Relaxed surfaces of ThSnSe (P4/nmm)

Miller indices refer to the conventional cell with roughly a = 4.2 Å, c = 9.0 Å. A slab's termination, or an adsorbate's site, needn't be the most stable one. Unless it was free, the lattice is the bulk crystal's, which may come from another functional.

A (001) slab with OH added as an adsorbate (HOSe4Sn4Th4), relaxed in RPBE with the first 8 atoms held:
14
Lattice="4.2396 4.2396 0 -4.2396 4.2396 0 0 0 22.3831" pbc="T T F"
Se -1.06 3.18 6.484
Se 3.18 3.18 6.484
Th 1.06 1.06 7.354
Th 1.06 5.3 7.354
Sn -1.06 1.06 9.942
Sn -3.18 3.18 9.942
Sn 1.06 3.18 9.942
Sn -1.06 5.3 9.942
Th -1.06 3.181 12.541
Th 3.179 3.181 12.873
Se 1.06 1.061 13.342
Se 1.06 5.302 13.342
O 3.174 3.187 14.969
H 3.143 3.235 15.933
